Relaxed structures from a DFT study of Pd-Si divacancy in Pd2Si (P-62m)

They can include metastable forms and reference structures, such as a clean host or a free molecule. Learned potentials proposed many of the starting structures, and made any amorphous part.

A periodic cell (Pd107Si53), relaxed in r2SCAN:
160
Lattice="0 -11.2088 0 9.7071 5.6044 0 0 0 21.0072" pbc="T T T"
Pd 1.525 -5.555 0.01
Pd 7.941 -5.471 0.032
Pd 4.24 -4.164 0.039
Pd 7.244 -1.556 0.022
Pd 0.811 -1.498 0.01
Si 3.258 1.778 0.026
Si 6.472 -3.709 0.918
Pd 4.941 -1.974 1.626
Pd 2.644 -0.047 1.614
Pd 5.079 2.081 1.627
Pd 1.872 -7.763 1.744
Pd 5.789 -5.889 1.739
Pd 2.066 -3.367 1.747
Pd 8.679 -3.251 1.735
Si 6.432 -0.009 1.713
Pd 8.982 -0.021 1.75
Si 3.253 -5.596 1.767
Si 9.686 -5.59 1.76
Pd 8.368 3.461 1.752
Pd 0.942 -9.787 3.475
Si 6.51 -7.445 3.501
Pd 4.036 -7.125 3.481
Pd 1.51 -5.551 3.498
Pd 7.975 -5.45 3.527
Pd 4.25 -4.155 3.499
Si 3.258 -1.898 3.475
Si 9.685 -1.833 3.476
Pd 7.214 -1.57 3.489
Pd 0.867 -1.491 3.469
Pd 4.773 0.052 3.496
Pd 7.309 1.497 3.469
Si 3.255 1.856 3.524
Si 9.684 1.886 3.464
Pd 1.889 -7.775 5.244
Si 3.248 -5.59 5.234
Pd 2.038 -3.37 5.25
Pd 8.734 -3.228 5.249
Si 0.015 0.003 5.241
Si 6.474 -0.008 5.244
Pd 8.986 -0.028 5.236
Pd 8.425 3.432 5.239
Pd 5.773 -5.925 5.263
Pd 4.93 -2.04 5.272
Pd 2.567 -0.071 5.275
Pd 5.232 2.238 5.27
Si 6.487 -3.734 5.776
Pd 0.914 -9.768 7.034
Pd 4.018 -7.107 7.031
Pd 1.524 -5.563 7
Pd 7.943 -5.452 6.955
Pd 4.26 -4.147 6.97
Pd 7.238 -1.606 6.969
Pd 0.829 -1.496 7.019
Pd 4.778 0.065 7.047
Pd 7.349 1.474 7.01
Si 9.704 1.872 7.018
Si 0.001 -7.461 7.05
Si 6.478 -7.467 7.052
Si 3.236 -1.879 7.06
Si 3.24 1.868 7.07
Si 3.264 -5.587 8.748
Pd 2.078 -3.366 8.735
Pd 8.994 -0.093 8.729
Pd 8.351 3.483 8.733
Pd 1.901 -7.781 8.785
Pd 5.793 -5.79 8.802
Si 9.681 -5.584 8.751
Pd 8.595 -3.299 8.805
Pd 5.044 -2.124 8.809
Pd 2.555 -0.059 8.79
Si 6.476 -0.03 8.752
Pd 5.238 2.243 8.786
Si 6.477 -3.728 10.204
Si 6.464 -7.463 10.55
Pd 4.037 -7.105 10.548
Pd 1.52 -5.564 10.493
Pd 7.994 -5.542 10.516
Pd 4.149 -4.155 10.524
Pd 0.828 -1.505 10.501
Pd 7.294 -1.503 10.519
Pd 4.772 0.046 10.549
Pd 7.355 1.479 10.496
Si 9.704 1.872 10.52
Pd 0.9 -9.76 10.552
Si 0.005 -7.474 10.551
Si 3.244 -1.872 10.556
Si 3.24 1.864 10.552
Pd 1.891 -7.767 12.282
Pd 5.795 -5.689 12.303
Si 3.231 -5.602 12.276
Si 9.694 -5.607 12.276
Pd 2.013 -3.379 12.255
Pd 8.479 -3.367 12.296
Pd 5.174 -2.195 12.293
Pd 2.552 -0.07 12.286
Si 6.484 0.002 12.272
Pd 9.021 -0.017 12.253
Pd 5.239 2.234 12.287
Pd 8.376 3.44 12.256
Pd 0.888 -9.747 14.03
Si 0.005 -7.476 14.028
Si 6.459 -7.457 14.04
Pd 4.042 -7.106 14.043
Pd 1.51 -5.568 14.035
Pd 4.107 -4.144 14.026
Si 6.483 -3.727 13.987
Si 3.251 -1.884 14.018
Pd 0.832 -1.511 14.009
Pd 7.34 -1.467 14.026
Pd 4.776 0.011 14.035
Pd 7.346 1.489 14.019
Si 3.243 1.853 14.018
Si 9.699 1.869 14.018
Pd 8.006 -5.587 14.056
Pd 1.868 -7.758 15.794
Si 3.222 -5.594 15.793
Pd 5.78 -5.646 15.772
Pd 2.008 -3.365 15.794
Pd 8.49 -3.35 15.788
Pd 5.242 -2.239 15.759
Pd 2.548 -0.089 15.751
Si 0.024 -0.021 15.783
Si 6.505 0.009 15.786
Pd 9.008 0.028 15.824
Pd 5.238 2.221 15.767
Pd 8.439 3.387 15.814
Pd 0.925 -9.775 17.518
Si -0.001 -7.467 17.523
Si 6.469 -7.449 17.472
Pd 4.055 -7.13 17.516
Pd 8.015 -5.561 17.507
Pd 4.148 -4.141 17.541
Si 3.258 -1.881 17.479
Pd 4.767 0.001 17.468
Si 3.257 1.841 17.464
Pd 1.513 -5.546 17.558
Si 6.496 -3.724 17.647
Pd 0.864 -1.494 17.588
Pd 7.283 -1.475 17.569
Pd 7.284 1.497 17.615
Si 9.669 1.881 17.604
Pd 1.885 -7.774 19.248
Pd 5.804 -5.783 19.224
Pd 8.568 -3.31 19.227
Si 3.267 -5.601 19.279
Si 9.692 -5.576 19.287
Pd 2.084 -3.359 19.316
Pd 4.983 -2.049 19.33
Pd 8.984 -0.044 19.307
Pd 8.348 3.481 19.302
Pd 2.656 -0.03 19.381
Si 6.361 -0.04 19.358
Pd 5.013 2.017 19.386
Pd 0.903 -9.758 20.992
Si 0.013 -7.456 20.966
Si 6.436 -7.483 20.959
Pd 4.015 -7.118 20.989
Si 3.219 -1.853 20.974
Pd 7.295 1.48 21.002
Si 9.682 1.869 20.987

A periodic cell (Pd107Si53), relaxed in r2SCAN:
160
Lattice="0 -11.2088 0 9.7071 5.6044 0 0 0 21.0072" pbc="T T T"
Pd 0.894 -9.762 0.014
Pd 3.996 -7.129 0.035
Pd 1.511 -5.607 0.041
Pd 7.975 -5.458 0.02
Si 0.027 -3.724 0.045
Si 3.24 -1.912 0.01
Si 9.671 -1.871 0.035
Pd 7.219 -1.604 0.009
Pd 0.877 -1.472 0.04
Pd 4.754 0.07 0.029
Pd 7.381 1.469 0.011
Si 6.513 3.739 0.035
Si 3.26 -5.59 1.749
Si 6.471 -0.018 1.742
Si 0.011 -11.168 1.796
Pd 5.788 -5.887 1.774
Pd 2.051 -3.37 1.757
Pd 4.949 -2.067 1.771
Pd 8.994 -0.105 1.762
Pd 5.285 2.263 1.765
Pd 8.432 3.443 1.759
Pd 1.873 -7.869 1.896
Pd 8.762 -3.29 1.884
Pd 2.498 0.166 1.882
Si 6.495 -3.749 2.599
Si 3.146 -9.313 3.483
Si 0.022 -7.463 3.543
Pd 4.04 -7.11 3.525
Pd 1.532 -5.555 3.499
Pd 7.974 -5.494 3.487
Pd 4.233 -4.14 3.478
Si 0.013 -3.713 3.53
Pd 7.217 -1.587 3.471
Pd 0.87 -1.452 3.514
Pd 4.771 0.085 3.527
Pd 7.37 1.459 3.499
Si 3.244 -1.829 3.558
Si 6.479 3.719 3.55
Pd 1.881 -7.887 5.136
Pd 2.476 0.255 5.131
Si 0.02 -11.091 5.159
Si 3.267 -5.604 5.229
Pd 2.076 -3.364 5.214
Pd 8.677 -3.289 5.186
Pd 8.992 -0.123 5.2
Si 6.459 -0.025 5.237
Pd 8.412 3.452 5.209
Pd 5.792 -5.763 5.289
Pd 5.033 -2.133 5.292
Pd 5.269 2.257 5.269
Pd 1.509 -5.603 6.929
Pd 8.024 -5.567 6.947
Si 6.469 -3.761 6.873
Si 0.03 -3.708 6.912
Pd 0.888 -1.451 6.902
Pd 0.853 -9.732 7.048
Pd 4.014 -7.121 6.999
Pd 4.119 -4.159 7.009
Si 3.257 -1.876 7.043
Si 9.685 -1.879 7.037
Pd 7.283 -1.519 6.974
Pd 4.741 0.055 7.001
Pd 7.384 1.465 6.959
Si 6.476 3.737 6.992
Si 3.202 -9.343 7.053
Pd 5.797 -5.675 8.727
Si 3.205 -5.612 8.734
Pd 1.951 -3.394 8.704
Pd 5.164 -2.182 8.743
Pd 9.025 -0.055 8.724
Pd 2.54 -0.043 8.748
Si 6.488 0.009 8.723
Pd 5.292 2.264 8.722
Pd 8.459 3.398 8.694
Si 9.697 5.572 8.731
Pd 1.883 -7.763 8.764
Pd 8.384 -3.417 8.758
Pd 0.861 -9.746 10.479
Si 3.22 -9.338 10.495
Si 6.466 -7.473 10.488
Pd 4.056 -7.103 10.484
Pd 1.511 -5.567 10.508
Pd 8.002 -5.618 10.491
Pd 4.103 -4.139 10.461
Si 0.004 -3.728 10.499
Si 6.473 -3.748 10.539
Si 3.255 -1.864 10.474
Si 9.686 -1.872 10.497
Pd 0.851 -1.501 10.498
Pd 7.299 -1.483 10.491
Pd 4.768 0.056 10.471
Pd 7.365 1.478 10.483
Pd 1.899 -7.778 12.23
Pd 5.786 -5.667 12.219
Si 3.241 -5.59 12.241
Pd 8.467 -3.374 12.222
Pd 5.112 -2.168 12.212
Pd 2.552 -0.049 12.229
Si 6.474 0.003 12.24
Pd 5.269 2.247 12.234
Si 9.703 5.597 12.244
Pd 2.029 -3.367 12.261
Pd 9.009 -0.055 12.262
Pd 8.414 3.411 12.264
Pd 0.892 -9.76 13.969
Si 3.23 -9.34 13.965
Pd 4.039 -7.107 13.965
Pd 1.519 -5.567 14.015
Pd 7.992 -5.558 13.998
Pd 4.15 -4.151 14.001
Si 0.004 -3.734 13.992
Si 3.247 -1.864 13.966
Si 9.701 -1.872 13.96
Pd 0.838 -1.503 14.02
Pd 7.269 -1.517 13.993
Pd 4.771 0.06 13.97
Pd 7.364 1.467 14.022
Si 6.468 3.735 13.964
Si 6.475 -3.742 14.343
Pd 1.905 -7.784 15.728
Pd 5.788 -5.796 15.712
Pd 8.586 -3.302 15.709
Pd 5.029 -2.117 15.715
Pd 2.56 -0.056 15.732
Pd 5.257 2.248 15.732
Si 3.265 -5.59 15.765
Si 9.679 -5.593 15.765
Pd 2.077 -3.367 15.783
Pd 8.989 -0.114 15.78
Si 6.473 -0.031 15.768
Pd 8.364 3.469 15.786
Si 3.233 1.866 17.446
Pd 0.904 -9.774 17.47
Pd 4.025 -7.115 17.483
Pd 1.526 -5.571 17.499
Pd 7.932 -5.46 17.547
Si 0.005 -3.734 17.499
Si 3.236 -1.875 17.467
Si 9.698 -1.86 17.458
Pd 7.22 -1.615 17.546
Pd 0.836 -1.496 17.507
Pd 4.78 0.077 17.486
Pd 7.364 1.463 17.517
Si 6.482 3.731 17.468
Pd 4.252 -4.151 17.562
Si 6.465 -3.749 18.761
Pd 1.89 -7.79 19.242
Pd 8.713 -3.246 19.244
Pd 2.558 -0.044 19.247
Pd 5.781 -5.95 19.269
Si 3.231 -5.616 19.276
Si 9.698 -5.6 19.273
Pd 1.996 -3.406 19.278
Pd 4.923 -2.034 19.254
Pd 9.005 -0.079 19.267
Si 6.478 -0.017 19.282
Pd 5.266 2.254 19.273
Pd 8.424 3.443 19.282
Si 3.216 -9.349 20.993
Pd 4.237 -4.178 20.988

A periodic cell (Pd107Si53), relaxed in r2SCAN:
160
Lattice="0 -11.2088 0 9.7071 5.6044 0 0 0 21.0072" pbc="T T T"
Pd 0.849 -9.758 -0.002
Si 6.475 -7.346 -0.001
Pd 4.083 -7.093 -0.001
Pd 1.484 -5.641 -0.001
Pd 4.161 -4.155 -0.001
Si 3.276 -1.92 -0.001
Si 9.641 -1.909 -0.002
Pd 0.84 -1.498 -0.001
Pd 7.272 -1.507 -0.002
Pd 4.757 -0.008 -0.001
Pd 7.305 1.527 -0.001
Si 3.239 1.853 -0.001
Si 9.685 1.873 -0.001
Pd 8.274 3.601 1.624
Pd 1.974 -7.836 1.746
Pd 5.838 -5.721 1.736
Si 3.265 -5.602 1.715
Si 9.649 -5.575 1.692
Pd 1.979 -3.414 1.724
Si 6.463 -0.011 1.727
Pd 9 0.017 1.74
Pd 5.146 2.185 1.75
Pd 8.545 -3.341 1.765
Pd 5.104 -2.161 1.784
Pd 2.547 -0.045 1.752
Si 6.471 -3.709 3.264
Pd 0.793 -1.515 3.436
Pd 0.901 -9.766 3.507
Si 0.015 -7.495 3.483
Si 6.477 -7.427 3.492
Pd 4.076 -7.092 3.508
Pd 1.531 -5.618 3.473
Pd 7.999 -5.529 3.502
Pd 4.119 -4.149 3.476
Si 3.216 -1.881 3.468
Pd 7.33 -1.477 3.484
Pd 4.765 0.014 3.522
Pd 7.328 1.525 3.45
Si 9.705 1.843 3.479
Si 3.25 1.861 3.488
Si 3.236 -5.6 5.242
Pd 1.972 -3.391 5.215
Pd 5.217 -2.224 5.232
Pd 2.54 -0.127 5.234
Si 0.006 -0.017 5.239
Si 6.487 0.016 5.232
Pd 9.017 0.044 5.225
Pd 5.206 2.217 5.248
Pd 8.37 3.442 5.239
Pd 1.944 -7.806 5.255
Pd 5.788 -5.625 5.259
Pd 8.521 -3.342 5.257
Si 6.472 -3.71 6.937
Pd 0.907 -9.763 6.996
Si 0.021 -7.49 6.99
Si 6.468 -7.443 6.997
Pd 4.082 -7.088 7.004
Pd 1.519 -5.598 6.991
Pd 8.002 -5.558 6.993
Pd 4.088 -4.12 6.99
Si 3.227 -1.878 6.99
Pd 0.822 -1.514 7.003
Pd 7.347 -1.463 6.985
Pd 4.762 -0.011 6.983
Pd 7.316 1.498 7.003
Si 3.258 1.859 6.982
Si 9.689 1.856 7
Si 3.235 -5.6 8.749
Pd 5.786 -5.598 8.744
Pd 8.504 -3.355 8.741
Pd 5.239 -2.229 8.737
Si 0.001 0.001 8.749
Si 6.471 -0.003 8.746
Pd 1.951 -7.808 8.751
Pd 1.966 -3.398 8.755
Pd 2.555 -0.079 8.753
Pd 9.02 0.032 8.753
Pd 5.162 2.185 8.754
Pd 8.366 3.442 8.752
Pd 0.894 -9.751 10.503
Si 0.019 -7.486 10.503
Si 6.47 -7.445 10.503
Pd 4.091 -7.084 10.503
Pd 1.525 -5.605 10.503
Pd 7.997 -5.555 10.503
Pd 4.096 -4.119 10.503
Si 6.473 -3.714 10.503
Si 3.22 -1.88 10.503
Pd 0.819 -1.502 10.503
Pd 7.345 -1.474 10.503
Pd 4.766 -0.029 10.503
Pd 7.308 1.494 10.503
Si 3.257 1.856 10.503
Si 9.689 1.858 10.503
Pd 1.951 -7.808 12.255
Si 3.235 -5.6 12.257
Pd 5.785 -5.598 12.262
Pd 1.966 -3.399 12.251
Pd 8.504 -3.355 12.264
Pd 5.239 -2.229 12.268
Pd 2.555 -0.079 12.252
Si 0.001 0.001 12.257
Si 6.471 -0.003 12.259
Pd 9.02 0.031 12.252
Pd 5.161 2.184 12.251
Pd 8.365 3.442 12.254
Pd 0.907 -9.763 14.009
Si 0.021 -7.491 14.015
Si 6.468 -7.443 14.008
Pd 4.082 -7.088 14.002
Pd 1.519 -5.598 14.014
Pd 8.002 -5.558 14.013
Pd 4.088 -4.12 14.015
Si 3.227 -1.878 14.015
Pd 0.822 -1.514 14.002
Pd 7.346 -1.463 14.02
Pd 4.762 -0.012 14.023
Pd 7.316 1.498 14.002
Si 3.258 1.859 14.024
Si 9.689 1.856 14.005
Si 6.472 -3.71 14.068
Pd 5.788 -5.625 15.746
Pd 8.522 -3.342 15.749
Pd 1.944 -7.806 15.751
Si 3.236 -5.6 15.764
Pd 1.972 -3.391 15.79
Pd 5.217 -2.224 15.774
Pd 2.54 -0.127 15.772
Si 0.006 -0.017 15.766
Si 6.487 0.015 15.773
Pd 9.017 0.043 15.78
Pd 5.207 2.217 15.757
Pd 8.37 3.442 15.766
Pd 0.901 -9.766 17.498
Si 0.014 -7.495 17.523
Si 6.477 -7.427 17.512
Pd 4.076 -7.092 17.497
Pd 1.531 -5.618 17.532
Pd 7.998 -5.53 17.503
Pd 4.118 -4.149 17.529
Si 3.216 -1.881 17.537
Pd 7.33 -1.477 17.522
Pd 4.765 0.014 17.483
Si 9.704 1.843 17.526
Si 3.25 1.861 17.517
Pd 0.793 -1.515 17.569
Pd 7.328 1.525 17.555
Si 6.47 -3.71 17.741
Pd 8.544 -3.342 19.24
Pd 5.103 -2.16 19.221
Pd 1.975 -7.836 19.259
Pd 5.838 -5.721 19.269
Si 3.265 -5.602 19.29
Si 9.649 -5.576 19.313
Pd 1.978 -3.414 19.282
Pd 2.548 -0.046 19.253
Si 6.463 -0.011 19.278
Pd 9 0.018 19.265
Pd 5.146 2.184 19.256
Pd 8.274 3.601 19.381

A periodic cell (Pd107Si53), relaxed in r2SCAN:
160
Lattice="0 -11.2088 0 9.7071 5.6044 0 0 0 21.0072" pbc="T T T"
Pd 0.893 -9.778 -0.002
Si 3.237 -9.31 0.015
Si 3.244 -1.886 0.013
Pd 0.813 -1.504 0.005
Pd 4.768 0.091 0.005
Si 6.476 -7.466 0.082
Pd 4.082 -7.065 0.103
Pd 4.39 -4.183 0.122
Pd 7.735 -5.398 0.224
Pd 8.378 3.443 1.75
Pd 1.882 -7.782 1.75
Si 3.224 -5.552 1.75
Si 9.673 -5.596 1.75
Si 6.37 -3.966 1.75
Pd 2.04 -3.38 1.75
Pd 8.685 -3.191 1.75
Pd 4.974 -2.036 1.75
Pd 2.547 -0.07 1.75
Pd 9.013 -0.094 1.75
Si 6.508 -0.042 1.75
Pd 5.333 2.266 1.75
Pd 7.735 -5.398 3.275
Si 6.477 -7.466 3.419
Pd 4.083 -7.064 3.397
Pd 4.389 -4.183 3.378
Pd 0.893 -9.778 3.503
Si 3.237 -9.31 3.485
Pd 1.528 -5.571 3.516
Si 3.244 -1.885 3.488
Si 9.685 -1.848 3.536
Pd 7.21 -1.588 3.517
Pd 0.813 -1.504 3.496
Pd 4.768 0.091 3.495
Pd 7.376 1.456 3.509
Si 0.009 -3.738 3.578
Pd 1.97 -7.81 5.227
Pd 5.796 -5.872 5.247
Si 3.314 -5.599 5.197
Si 9.65 -5.593 5.207
Pd 2.134 -3.366 5.182
Pd 8.997 -0.082 5.249
Si 6.454 -0.009 5.231
Pd 5.232 2.273 5.234
Pd 8.294 3.547 5.174
Pd 8.636 -3.308 5.253
Pd 4.95 -2.078 5.267
Pd 2.555 -0.084 5.253
Si 6.455 -3.738 6.222
Pd 1.542 -5.575 6.947
Pd 0.804 -1.523 6.948
Pd 0.906 -9.773 7
Si 3.232 -9.33 7.015
Si 0.008 -7.479 7.01
Si 6.469 -7.464 7.045
Pd 4.04 -7.101 7.029
Pd 7.953 -5.487 7.002
Pd 4.204 -4.156 6.992
Si 3.225 -1.866 7.035
Pd 7.245 -1.569 6.965
Pd 4.768 0.081 7.015
Pd 7.356 1.487 6.966
Si 0.002 -3.756 7.062
Si 0.002 -11.204 8.733
Si 3.236 -5.603 8.744
Pd 2.028 -3.375 8.705
Pd 2.548 -0.08 8.749
Pd 9.003 -0.087 8.69
Si 6.469 -0.007 8.732
Pd 8.369 3.458 8.721
Pd 1.901 -7.786 8.758
Pd 5.785 -5.75 8.802
Pd 8.577 -3.306 8.778
Pd 5.058 -2.127 8.777
Pd 5.255 2.25 8.772
Si 6.467 -3.732 10.339
Pd 0.902 -9.764 10.523
Si 6.468 -7.458 10.523
Pd 4.038 -7.103 10.532
Pd 1.505 -5.569 10.482
Pd 8.008 -5.557 10.486
Pd 4.11 -4.14 10.489
Si 3.247 -1.864 10.523
Si 9.7 -1.882 10.516
Pd 0.831 -1.51 10.488
Pd 7.29 -1.492 10.482
Pd 4.768 0.053 10.525
Pd 7.37 1.471 10.484
Si 3.238 1.87 10.539
Si 9.706 1.87 10.512
Pd 1.876 -7.762 12.254
Si 3.226 -5.581 12.254
Pd 5.795 -5.624 12.254
Pd 2.001 -3.379 12.254
Pd 8.468 -3.358 12.254
Pd 5.169 -2.2 12.254
Pd 2.547 -0.089 12.254
Pd 9.014 -0.07 12.254
Si 6.492 -0.008 12.254
Pd 5.281 2.25 12.254
Pd 8.378 3.438 12.254
Si 9.693 5.596 12.254
Pd 0.902 -9.764 13.984
Si 6.468 -7.458 13.984
Pd 4.038 -7.103 13.975
Pd 1.504 -5.569 14.026
Pd 8.008 -5.557 14.021
Pd 4.11 -4.14 14.019
Si 3.247 -1.864 13.985
Si 9.7 -1.882 13.991
Pd 0.83 -1.51 14.02
Pd 7.29 -1.492 14.026
Pd 4.768 0.053 13.983
Pd 7.37 1.471 14.024
Si 3.238 1.87 13.968
Si 9.706 1.87 13.995
Si 6.467 -3.732 14.17
Pd 1.901 -7.786 15.75
Pd 5.785 -5.75 15.706
Pd 8.577 -3.306 15.729
Pd 5.058 -2.127 15.73
Pd 5.255 2.25 15.735
Si 0.001 -11.204 15.775
Si 3.236 -5.603 15.764
Pd 2.028 -3.375 15.803
Pd 2.548 -0.08 15.759
Pd 9.003 -0.087 15.818
Si 6.469 -0.007 15.776
Pd 8.369 3.458 15.787
Si 0.002 -3.756 17.446
Pd 0.906 -9.773 17.507
Si 3.232 -9.331 17.492
Si 0.008 -7.479 17.497
Si 6.469 -7.464 17.463
Pd 4.04 -7.101 17.478
Pd 7.953 -5.487 17.506
Pd 4.205 -4.156 17.516
Si 3.225 -1.867 17.473
Pd 7.245 -1.569 17.544
Pd 4.768 0.08 17.493
Pd 7.355 1.487 17.542
Pd 1.542 -5.575 17.56
Pd 0.804 -1.522 17.56
Si 6.455 -3.738 18.29
Pd 4.949 -2.078 19.241
Pd 1.97 -7.81 19.28
Pd 5.796 -5.874 19.26
Si 3.314 -5.599 19.31
Si 9.65 -5.593 19.3
Pd 2.134 -3.366 19.325
Pd 8.637 -3.308 19.255
Pd 2.555 -0.084 19.255
Pd 8.997 -0.082 19.259
Si 6.454 -0.009 19.276
Pd 5.231 2.272 19.274
Pd 8.294 3.547 19.334
Si 0.009 -3.738 20.931
Pd 1.528 -5.571 20.991
Si 9.685 -1.848 20.972
Pd 7.21 -1.588 20.99
Pd 7.376 1.456 20.999

A periodic cell (Pd107Si53), relaxed in r2SCAN:
160
Lattice="0 -11.2088 0 9.7071 5.6044 0 0 0 21.0072" pbc="T T T"
Pd 4.297 -4.11 0.022
Pd 7.215 -1.62 0.004
Pd 0.778 -1.507 0.042
Pd 7.332 1.481 0.038
Pd 7.912 -5.425 0.071
Si 9.686 1.86 0.056
Si 6.479 -3.718 1.385
Pd 1.889 -7.785 1.733
Si 3.254 -5.584 1.748
Pd 2.045 -3.387 1.749
Pd 8.746 -3.201 1.733
Pd 4.899 -2.021 1.736
Pd 2.568 -0.034 1.72
Si 6.442 -0.039 1.748
Pd 5.19 2.22 1.741
Pd 5.763 -5.929 1.76
Si 9.69 -5.565 1.764
Pd 8.986 -0.062 1.756
Pd 8.348 3.48 1.787
Pd 0.925 -9.774 3.517
Si 3.24 -9.335 3.522
Pd 3.999 -7.106 3.513
Pd 1.517 -5.559 3.501
Pd 7.94 -5.408 3.5
Pd 4.256 -4.152 3.503
Si 3.22 -1.89 3.522
Si 9.694 -1.833 3.517
Pd 7.202 -1.615 3.497
Pd 0.834 -1.497 3.486
Pd 4.767 0.074 3.525
Pd 7.34 1.466 3.492
Si 9.693 1.874 3.507
Si 6.49 3.74 3.519
Si 9.692 -5.597 5.246
Pd 8.989 -0.073 5.248
Pd 8.382 3.463 5.232
Pd 1.88 -7.773 5.281
Pd 5.772 -5.914 5.276
Si 3.243 -5.585 5.252
Pd 2.037 -3.373 5.256
Pd 8.713 -3.236 5.284
Pd 4.932 -2.046 5.286
Pd 2.553 -0.083 5.284
Si 6.476 -0.019 5.251
Pd 5.248 2.257 5.274
Si 6.477 -3.735 5.909
Pd 4.018 -7.106 7.045
Pd 1.523 -5.558 7.017
Pd 7.94 -5.461 6.977
Pd 4.244 -4.143 6.986
Pd 7.233 -1.598 6.992
Pd 0.811 -1.501 7.019
Pd 4.773 0.075 7.045
Pd 7.357 1.47 7.006
Si 9.702 1.871 7.043
Pd 0.913 -9.778 7.05
Si 3.235 -9.339 7.074
Si 0.002 -7.463 7.072
Si 3.226 -1.869 7.062
Si 6.472 3.737 7.056
Pd 2.07 -3.362 8.747
Pd 8.993 -0.08 8.739
Pd 8.339 3.48 8.743
Pd 1.899 -7.78 8.789
Pd 5.793 -5.784 8.811
Si 3.261 -5.586 8.761
Si 9.675 -5.593 8.764
Pd 8.584 -3.309 8.811
Pd 5.036 -2.118 8.818
Pd 2.554 -0.081 8.796
Si 6.471 -0.019 8.76
Pd 5.253 2.248 8.789
Si 6.472 -3.725 10.209
Pd 0.901 -9.762 10.547
Si 0.006 -7.477 10.549
Pd 4.038 -7.109 10.545
Pd 1.517 -5.57 10.506
Pd 7.989 -5.543 10.537
Pd 4.146 -4.158 10.532
Pd 0.815 -1.509 10.507
Pd 7.296 -1.501 10.519
Pd 7.356 1.48 10.51
Si 9.703 1.866 10.533
Si 6.465 -7.464 10.558
Si 3.239 -1.871 10.562
Pd 4.773 0.055 10.553
Si 3.237 1.865 10.551
Pd 1.907 -7.777 12.29
Pd 5.787 -5.708 12.31
Si 3.237 -5.612 12.281
Pd 2.01 -3.376 12.252
Pd 8.51 -3.35 12.298
Pd 5.171 -2.194 12.271
Pd 2.55 -0.073 12.272
Si 6.485 0.002 12.276
Pd 9.013 -0.027 12.271
Pd 5.239 2.24 12.297
Pd 8.378 3.431 12.286
Si 9.703 5.6 12.281
Pd 0.909 -9.754 14.031
Si 0.007 -7.473 14.02
Pd 1.519 -5.558 14.022
Pd 8.005 -5.567 14.044
Pd 4.112 -4.133 14.015
Si 6.475 -3.731 13.952
Si 3.249 -1.881 14.008
Pd 0.847 -1.506 14.023
Pd 7.314 -1.49 14.03
Pd 4.766 -0.002 14.018
Pd 7.327 1.469 14.048
Si 3.253 1.856 14.039
Si 9.689 1.869 14.016
Si 6.458 -7.462 14.056
Pd 4.048 -7.105 14.069
Pd 1.837 -7.745 15.786
Si 3.222 -5.571 15.792
Pd 5.774 -5.608 15.774
Pd 2.031 -3.368 15.79
Pd 8.518 -3.342 15.788
Pd 5.194 -2.22 15.805
Pd 2.575 -0.086 15.795
Si 0.035 0 15.771
Si 6.451 -0.037 15.796
Pd 9.023 -0.038 15.788
Pd 5.177 2.164 15.792
Pd 8.404 3.41 15.751
Si 6.454 -7.471 17.446
Pd 0.926 -9.774 17.527
Si 0.01 -7.476 17.541
Pd 4.038 -7.105 17.477
Pd 8.019 -5.587 17.475
Si 3.22 -1.881 17.507
Pd 0.796 -1.529 17.534
Pd 7.339 1.475 17.516
Si 9.683 1.857 17.483
Pd 1.528 -5.538 17.571
Pd 4.168 -4.098 17.583
Si 6.524 -3.749 17.564
Pd 7.289 -1.494 17.559
Pd 4.779 -0.045 17.604
Si 3.265 1.83 17.554
Pd 1.928 -7.775 19.242
Pd 5.82 -5.785 19.201
Pd 8.53 -3.349 19.201
Pd 5.24 2.241 19.24
Si 3.297 -5.561 19.29
Si 9.642 -5.616 19.287
Pd 2.117 -3.316 19.322
Pd 2.53 -0.179 19.26
Si 6.512 -0.023 19.294
Pd 8.993 -0.044 19.303
Pd 8.308 3.479 19.302
Pd 0.906 -9.771 20.948
Si 9.693 -1.867 20.911
Pd 4.774 0.011 20.907
Si 3.246 1.849 20.932
Si 6.47 -7.454 20.977
Pd 4.031 -7.103 20.982
Pd 1.524 -5.562 21.002
Si 3.207 -1.874 20.982
